Relaxed structures from a DFT study of an O vacancy in a stack of monoclinic ZrO2(010) between TiN(001) electrodes with 5.5 more O per nm²

They can include metastable forms and reference structures, such as a clean host or a free molecule. Learned potentials proposed many of the starting structures, and made any amorphous part.

A periodic cell (N60O123Ti60Zr56), relaxed in r2SCAN:
299
Lattice="10.6607 0 0 3.6445 10.1684 0 0.5174 -0.2549 30.6042" pbc="T T T"
N 9.742 4.676 0.043
Ti 3.582 5.968 0.033
Ti 10.22 6.763 0.023
Ti 8.415 9.287 0.021
N 9.188 0.389 0.141
Ti 7.12 0.777 0.061
N 5.06 1.254 0.12
N 0.919 2.112 0.053
N 3.302 3.827 0.148
N 5.75 5.547 0.059
N 3.923 8.076 0.121
N 7.37 2.895 0.229
N 12.246 6.325 0.224
N 8.075 7.253 0.191
N 10.484 8.905 0.187
N 6.327 9.769 0.155
N 0.576 0.022 2.13
N 2.969 1.707 2.135
N 11.866 4.229 2.133
Ti 9.185 0.459 2.194
N 7.109 0.844 2.181
Ti 5.043 1.295 2.21
Ti 0.862 2.138 2.157
N 9.482 2.554 2.176
Ti 7.433 3.013 2.206
N 5.353 3.415 2.171
Ti 3.29 3.812 2.215
Ti 9.759 4.642 2.198
N 7.736 5.097 2.206
Ti 5.721 5.516 2.2
N 3.615 5.947 2.164
Ti 12.186 6.349 2.235
N 10.126 6.77 2.189
Ti 8.051 7.181 2.232
N 5.977 7.651 2.151
Ti 3.895 8.084 2.224
N 12.509 8.478 2.19
N 8.373 9.334 2.167
Ti 6.29 9.772 2.203
Ti 10.464 8.88 2.255
Ti 0.555 0.042 4.295
N 9.155 0.45 4.329
Ti 7.089 0.865 4.309
N 5.013 1.291 4.308
Ti 2.945 1.714 4.264
N 0.875 2.141 4.298
Ti 9.471 2.566 4.311
N 7.405 2.99 4.318
Ti 5.327 3.411 4.319
N 3.261 3.829 4.313
Ti 11.857 4.229 4.27
N 9.786 4.669 4.304
Ti 7.715 5.103 4.349
N 5.648 5.537 4.302
Ti 3.577 5.952 4.279
N 12.171 6.367 4.329
Ti 10.107 6.785 4.33
N 8.029 7.224 4.33
Ti 5.956 7.664 4.288
N 3.89 8.081 4.331
Ti 12.488 8.504 4.344
N 10.414 8.912 4.33
Ti 8.339 9.347 4.274
N 6.269 9.77 4.317
Ti 9.142 0.497 6.44
Ti 4.968 1.265 6.42
N 2.93 1.717 6.412
Ti 7.415 2.975 6.413
N 5.322 3.42 6.437
Ti 3.224 3.839 6.427
Ti 9.787 4.633 6.425
Ti 5.603 5.58 6.415
Ti 12.175 6.353 6.42
Ti 7.983 7.277 6.425
Ti 3.869 8.072 6.431
Ti 10.375 8.94 6.419
N 8.314 9.352 6.433
N 0.52 0.041 6.472
N 7.067 0.877 6.46
Ti 11.531 2.15 6.456
N 9.463 2.562 6.45
N 11.844 4.255 6.475
N 7.696 5.118 6.45
N 3.552 5.965 6.472
N 10.069 6.794 6.473
N 5.927 7.67 6.458
N 12.457 8.517 6.482
Ti 6.244 9.784 6.462
N 5.027 1.355 8.39
N 3.28 3.798 8.419
N 9.735 4.653 8.432
N 5.623 5.535 8.405
N 12.11 6.45 8.405
N 6.126 9.787 8.417
N 11.549 2.125 8.463
N 7.388 2.991 8.498
N 7.994 7.265 8.497
N 10.339 8.917 8.46
N 9.083 0.52 8.569
Ti 5.314 3.43 8.569
Ti 10.075 6.728 8.633
N 3.824 8.081 8.572
Ti 7.048 0.929 8.673
Ti 7.617 5.141 8.678
Ti 12.398 8.466 8.689
Ti 0.462 0.121 8.773
Ti 5.881 7.736 8.811
Ti 11.878 4.211 8.936
Ti 3.494 5.959 8.896
Ti 3.009 1.653 9.015
Ti 8.41 9.24 9.018
Ti 9.448 2.668 9.067
O 3.814 0.42 10.263
O 2.191 5.142 10.296
O 5.174 3.353 10.515
O 10.747 3.56 10.464
O 7.573 5.039 10.497
O 10.214 6.255 10.507
O 10.821 0.527 10.641
O 6.912 0.804 10.584
O 4.44 6.054 10.579
O 6.173 8.125 10.564
O 12.123 8.57 10.575
O 2.531 2.511 10.678
O 8.993 8.646 10.749
O 8.655 2.504 10.965
Zr 8.836 0.262 11.52
Zr 3.583 4.376 11.544
Zr 9.188 4.648 11.565
Zr 6.444 2.475 11.878
Zr 11.562 2.171 11.963
Zr 10.576 7.624 11.969
Zr 7.816 9.761 11.981
Zr 5.212 7.224 12.134
O 4.879 1.266 12.826
O 9.062 6.296 12.822
O 3.618 6.074 12.905
O 10.069 1.097 13.02
O 2.161 0.941 13.095
O 2.272 3.571 13.064
O 10.346 3.628 13.114
O 4.993 3.669 13.119
O 7.665 3.707 13.098
O 4.109 8.593 13.144
O 12.01 8.886 13.055
O 7.469 1.107 13.154
O 6.693 8.599 13.196
O 11.594 6.334 13.306
O 9.355 8.816 13.253
O 6.348 6.16 13.386
Zr 3.562 2.281 14.137
Zr 13.258 7.403 14.073
Zr 8.9 2.342 14.186
Zr 7.99 7.302 14.227
Zr 6.158 4.556 14.645
Zr 11.51 4.662 14.604
Zr 5.267 9.647 14.587
Zr 10.665 9.732 14.653
O 3.346 0.594 15.306
O 8.641 0.676 15.416
O 2.466 5.738 15.363
O 7.814 5.674 15.416
O 2.049 3.22 15.699
O 4.697 3.215 15.675
O 7.379 3.184 15.742
O 10.06 3.27 15.685
O 3.802 8.323 15.677
O 9.149 8.309 15.737
O 11.808 8.339 15.715
O 6.465 8.308 15.758
O 0.679 0.645 15.995
O 5.972 0.653 16.016
O 10.48 5.734 16.03
O 5.153 5.691 16.057
Zr 3.437 4.618 16.77
Zr 8.796 4.599 16.831
Zr 7.904 9.693 16.793
Zr 13.262 9.696 16.786
Zr 6.059 2.334 17.238
Zr 11.412 2.341 17.209
Zr 5.192 7.416 17.223
Zr 10.528 7.435 17.227
O 4.324 1.254 17.944
O 9.688 1.254 17.95
O 3.463 6.335 17.94
O 8.818 6.334 17.963
O 2.154 3.727 18.272
O 4.819 3.721 18.348
O 7.484 3.721 18.295
O 10.163 3.722 18.336
O 3.966 8.808 18.347
O 6.628 8.815 18.291
O 11.959 8.812 18.279
O 9.292 8.814 18.365
O 6.977 1.239 18.684
O 1.661 1.253 18.677
O 6.119 6.341 18.693
O 11.451 6.341 18.692
Zr 3.366 2.346 19.394
Zr 8.698 2.32 19.39
Zr 7.834 7.421 19.403
Zr 13.163 7.414 19.385
Zr 5.197 9.716 19.848
Zr 6.039 4.631 19.867
Zr 11.371 4.636 19.858
Zr 10.515 9.711 19.874
O 3.26 0.646 20.584
O 8.586 0.625 20.574
O 7.745 5.71 20.561
O 13.08 5.715 20.563
O 4.591 3.243 20.912
O 9.923 3.234 20.869
O 3.716 8.326 20.898
O 9.053 8.335 20.918
O 1.933 3.247 20.971
O 7.255 3.233 20.969
O 6.393 8.33 20.966
O 11.722 8.323 20.992
O 5.913 0.631 21.321
O 11.224 0.613 21.287
O 5.046 5.726 21.296
O 10.4 5.717 21.3
Zr 3.35 4.648 22.04
Zr 8.683 4.613 22.016
Zr 7.823 9.722 22.034
Zr 13.141 9.693 22.03
Zr 11.321 2.338 22.431
Zr 5.069 7.457 22.444
Zr 5.977 2.358 22.484
Zr 10.434 7.427 22.484
O 9.605 1.219 23.223
O 8.708 6.339 23.19
O 3.358 6.355 23.242
O 4.295 1.217 23.281
O 2.084 3.749 23.541
O 7.419 3.72 23.511
O 10.097 3.729 23.469
O 6.494 8.847 23.513
O 4.732 3.729 23.555
O 3.825 8.807 23.579
O 9.181 8.802 23.59
O 11.837 8.852 23.575
O 1.648 1.256 23.833
O 6.013 6.338 23.831
O 6.911 1.248 23.944
O 11.397 6.347 23.904
Zr 8.629 2.346 24.588
Zr 7.66 7.434 24.573
Zr 3.279 2.363 24.651
Zr 13.016 7.484 24.691
Zr 11.288 4.598 25.06
Zr 5.835 4.732 25.129
Zr 10.298 9.745 25.131
Zr 4.986 9.777 25.07
O 7.453 5.829 25.827
O 9.824 3.371 25.933
O 12.831 5.82 25.972
O 2.907 0.789 26.101
O 8.254 0.877 26.119
O 1.877 3.243 26.148
O 7.163 3.315 26.139
O 4.438 3.418 26.089
O 8.714 8.41 26.107
O 6.098 8.437 26.219
O 14.143 8.571 26.177
O 10.981 0.889 26.258
O 10.14 5.849 26.286
O 11.416 8.431 26.252
O 4.773 5.975 26.382
O 5.564 0.629 26.593
Zr 8.629 4.639 26.994
Zr 3.266 4.67 27.185
Zr 10.099 7.466 27.528
Zr 7.45 9.536 27.453
Zr 9.604 0.003 27.553
Zr 6.744 1.877 27.56
Zr 1.581 1.803 27.727
Zr 4.652 7.625 27.76
O 10.311 1.811 28.472
O 8.584 6.036 28.461
O 4.76 9.855 28.493
O 3.4 1.136 28.624
O 1.994 3.725 28.633
O 13.331 8.356 28.631
O 7.853 0.593 28.7
O 5.734 3.107 28.729
O 8.522 3.537 28.696
O 3.993 5.868 28.734
O 6.459 7.79 28.673
O 9.017 8.919 28.689
O 11.186 6.639 28.881
Ti 9.704 2.586 30.094
Ti 8.265 5.081 30.078
Ti 3.562 1.366 30.546
Ti 5.863 3.192 30.533
Ti 12.486 3.891 30.541
Ti 13.048 8.216 30.458
Ti 1.07 -0.192 30.553
Ti 6.513 7.454 30.56

A periodic cell (N60O124Ti60Zr56), relaxed in r2SCAN:
300
Lattice="10.6607 0 0 3.6445 10.1684 0 0.5174 -0.2549 30.6042" pbc="T T T"
Ti 7.002 0.707 0.021
Ti 3.495 5.923 -0.001
Ti 5.875 7.636 0.012
Ti 8.284 9.232 0.024
N 4.959 1.193 0.143
N 0.868 2.056 0.086
N 7.296 2.923 0.143
N 3.173 3.784 0.149
N 9.669 4.518 0.084
N 12.046 6.322 0.119
N 6.159 9.729 0.131
N 9.053 0.265 0.2
N 5.493 5.484 0.221
N 7.919 7.169 0.236
N 10.334 8.812 0.177
N 3.826 7.969 0.252
Ti 11.413 2.046 2.127
N 11.746 4.175 2.14
Ti 9.089 0.367 2.158
N 6.997 0.79 2.164
Ti 4.921 1.237 2.212
N 2.848 1.647 2.157
N 9.371 2.473 2.224
Ti 7.325 2.928 2.199
N 5.23 3.343 2.19
Ti 3.143 3.749 2.216
Ti 9.685 4.552 2.179
N 7.607 5.034 2.199
N 3.46 5.891 2.192
Ti 12.05 6.321 2.201
N 9.995 6.705 2.167
N 5.854 7.598 2.223
Ti 3.758 8.052 2.228
N 12.381 8.416 2.227
Ti 10.358 8.814 2.238
N 8.242 9.278 2.171
Ti 6.129 9.745 2.206
N 4.101 10.129 2.219
Ti 5.532 5.453 2.261
Ti 7.931 7.138 2.257
N 9.043 0.392 4.347
Ti 6.983 0.808 4.314
N 4.903 1.235 4.313
Ti 2.831 1.658 4.288
N 11.426 2.084 4.307
Ti 9.366 2.501 4.328
N 7.295 2.928 4.315
Ti 5.216 3.347 4.331
N 3.144 3.777 4.315
Ti 11.741 4.177 4.286
N 9.675 4.609 4.308
Ti 7.607 5.036 4.337
N 5.528 5.484 4.336
Ti 3.445 5.906 4.308
N 12.052 6.313 4.316
Ti 9.992 6.722 4.331
N 7.912 7.17 4.345
Ti 5.835 7.62 4.327
N 10.3 8.856 4.334
Ti 8.227 9.296 4.281
N 6.155 9.719 4.327
Ti 0.434 -0.01 4.375
N 3.77 8.029 4.357
Ti 12.374 8.451 4.379
Ti 4.878 1.217 6.433
N 2.828 1.67 6.428
Ti 7.309 2.934 6.42
N 5.219 3.369 6.446
Ti 3.126 3.789 6.432
Ti 9.678 4.583 6.434
Ti 5.503 5.524 6.423
Ti 12.064 6.299 6.429
Ti 7.884 7.217 6.433
Ti 10.258 8.896 6.434
N 8.211 9.302 6.436
N 0.415 -0.004 6.514
Ti 9.024 0.456 6.474
N 6.962 0.827 6.471
Ti 11.427 2.11 6.479
N 9.361 2.514 6.467
N 11.74 4.209 6.48
N 7.595 5.065 6.457
N 3.448 5.919 6.488
N 9.967 6.743 6.474
N 5.823 7.623 6.487
Ti 3.767 8.025 6.461
N 12.348 8.47 6.5
Ti 6.155 9.736 6.482
N 4.93 1.316 8.406
N 3.189 3.76 8.422
N 5.537 5.486 8.423
N 12.019 6.4 8.412
N 6.039 9.749 8.432
N 11.454 2.096 8.474
N 7.293 2.947 8.509
N 9.639 4.614 8.451
N 7.912 7.205 8.511
N 10.239 8.873 8.472
N 8.986 0.485 8.596
Ti 5.215 3.394 8.575
Ti 9.985 6.671 8.639
N 3.728 8.039 8.589
Ti 6.95 0.897 8.704
Ti 7.524 5.091 8.706
Ti 12.303 8.43 8.693
Ti 0.377 0.078 8.75
Ti 5.787 7.673 8.807
Ti 3.41 5.935 8.903
Ti 2.928 1.601 9.022
Ti 11.825 4.17 8.96
Ti 9.379 2.639 9.079
Ti 8.31 9.167 9.063
O 3.723 0.377 10.284
O 2.15 5.125 10.31
O 5.113 3.342 10.522
O 10.695 3.545 10.474
O 7.507 4.987 10.529
O 10.165 6.248 10.513
O 6.142 8.082 10.534
O 10.766 0.518 10.643
O 6.839 0.797 10.607
O 4.387 6.074 10.581
O 12.055 8.56 10.582
O 2.475 2.497 10.656
O 8.936 8.624 10.768
O 8.602 2.491 10.964
Zr 8.814 0.271 11.52
Zr 3.572 4.405 11.559
Zr 9.165 4.658 11.577
Zr 6.448 2.52 11.868
Zr 11.553 2.166 11.966
Zr 10.58 7.627 11.971
Zr 7.844 9.822 12.013
Zr 5.218 7.238 12.134
O 4.9 1.324 12.838
O 9.077 6.307 12.836
O 3.634 6.099 12.919
O 10.065 1.112 13.016
O 2.184 0.971 13.098
O 2.277 3.592 13.062
O 10.355 3.649 13.106
O 5.01 3.723 13.116
O 7.682 3.74 13.104
O 4.135 8.619 13.146
O 12.028 8.912 13.054
O 7.476 1.146 13.158
O 6.718 8.63 13.18
O 9.386 8.846 13.249
O 11.621 6.362 13.298
O 6.377 6.198 13.387
Zr 13.283 7.445 14.081
Zr 3.583 2.334 14.155
Zr 8.921 2.375 14.192
Zr 8.018 7.344 14.231
Zr 6.198 4.595 14.64
Zr 11.545 4.69 14.592
Zr 5.308 9.676 14.583
Zr 10.703 9.764 14.649
O 3.394 0.633 15.298
O 8.679 0.715 15.418
O 7.852 5.72 15.42
O 2.497 5.778 15.364
O 7.433 3.229 15.737
O 2.104 3.26 15.688
O 4.746 3.263 15.671
O 10.111 3.312 15.674
O 6.523 8.349 15.747
O 3.854 8.367 15.676
O 9.205 8.356 15.728
O 11.866 8.376 15.702
O 0.733 0.695 15.98
O 6.024 0.705 16.005
O 5.203 5.744 16.046
O 10.53 5.782 16.013
Zr 3.498 4.681 16.765
Zr 8.863 4.656 16.82
Zr 7.971 9.748 16.784
Zr 13.326 9.752 16.779
Zr 6.128 2.384 17.233
Zr 11.481 2.386 17.206
Zr 5.26 7.465 17.222
Zr 10.603 7.48 17.222
O 4.403 1.306 17.937
O 9.766 1.313 17.941
O 3.543 6.394 17.934
O 8.9 6.39 17.955
O 2.232 3.784 18.259
O 4.901 3.781 18.335
O 7.565 3.786 18.289
O 10.246 3.782 18.326
O 4.046 8.87 18.342
O 6.706 8.874 18.281
O 12.038 8.875 18.26
O 9.375 8.874 18.35
O 1.749 1.307 18.661
O 7.07 1.308 18.669
O 6.211 6.401 18.679
O 11.549 6.4 18.673
Zr 3.452 2.41 19.387
Zr 8.794 2.399 19.386
Zr 7.928 7.493 19.394
Zr 13.256 7.495 19.388
Zr 6.147 4.693 19.843
Zr 11.477 4.699 19.842
Zr 5.297 9.773 19.843
Zr 10.615 9.781 19.85
O 2.536 5.783 20.544
O 7.857 5.782 20.543
O 3.362 0.711 20.571
O 8.689 0.703 20.555
O 2.044 3.313 20.948
O 4.701 3.314 20.887
O 10.032 3.314 20.862
O 3.84 8.398 20.896
O 9.167 8.41 20.899
O 11.84 8.394 20.938
O 7.373 3.313 20.96
O 6.511 8.393 20.95
O 0.675 0.702 21.267
O 6.03 0.71 21.303
O 5.19 5.791 21.294
O 10.521 5.799 21.277
Zr 3.477 4.721 22.012
Zr 8.81 4.715 22.006
Zr 7.943 9.797 22.021
Zr 13.266 9.795 22.005
Zr 11.432 2.418 22.43
Zr 6.102 2.451 22.455
Zr 5.233 7.505 22.454
Zr 10.559 7.522 22.451
O 9.717 1.326 23.22
O 3.516 6.429 23.206
O 8.855 6.432 23.174
O 4.431 1.298 23.261
O 2.21 3.836 23.504
O 4.88 3.823 23.53
O 7.557 3.845 23.518
O 10.229 3.828 23.473
O 6.644 8.914 23.493
O 11.972 8.94 23.481
O 3.969 8.886 23.564
O 9.32 8.906 23.566
O 1.766 1.319 23.811
O 7.057 1.399 23.916
O 6.186 6.419 23.882
O 11.551 6.437 23.853
Zr 3.416 2.481 24.597
Zr 8.791 2.513 24.62
Zr 7.849 7.519 24.623
Zr 13.157 7.559 24.61
Zr 5.153 9.827 25.034
Zr 11.422 4.731 25.06
Zr 6.076 4.764 25.139
Zr 10.421 9.924 25.067
O 7.719 5.917 25.904
O 13.03 5.879 25.932
O 3.039 0.901 26.009
O 4.597 3.461 26.042
O 9.988 3.553 25.96
O 8.366 1.011 26.091
O 2.011 3.301 26.108
O 3.657 8.51 26.144
O 6.386 8.452 26.112
O 8.991 8.546 26.101
O 11.688 8.646 26.071
O 11.016 0.84 26.231
O 7.393 3.462 26.176
O 10.351 6.062 26.284
O 4.977 5.932 26.404
O 5.744 0.783 26.607
Zr 3.398 4.676 27.162
Zr 8.922 4.838 27.209
Zr 7.634 9.761 27.384
Zr 13.148 9.914 27.36
Zr 10.409 7.732 27.532
Zr 1.663 1.755 27.615
Zr 6.989 2.041 27.594
Zr 4.987 7.6 27.625
O 5.626 9.782 28.129
O 9.025 2.972 28.347
O 12.103 8.13 28.497
O 3.527 1.391 28.622
O 12.559 3.718 28.597
O 7.862 0.543 28.698
O 10.648 1.098 28.713
O 5.731 3.08 28.732
O 3.94 5.933 28.719
O 8.987 8.903 28.698
O 7.703 5.051 28.788
O 10.107 6.156 28.754
O 6.522 7.42 28.813
O 14.265 8.755 28.822
Ti 9.657 2.434 29.949
Ti 0.923 -0.24 30.084
Ti 12.922 8.147 30.229
Ti 3.435 1.345 30.512
Ti 5.719 3.115 30.519
Ti 12.34 3.864 30.457
Ti 8.012 4.89 30.497
Ti 10.503 6.418 30.575
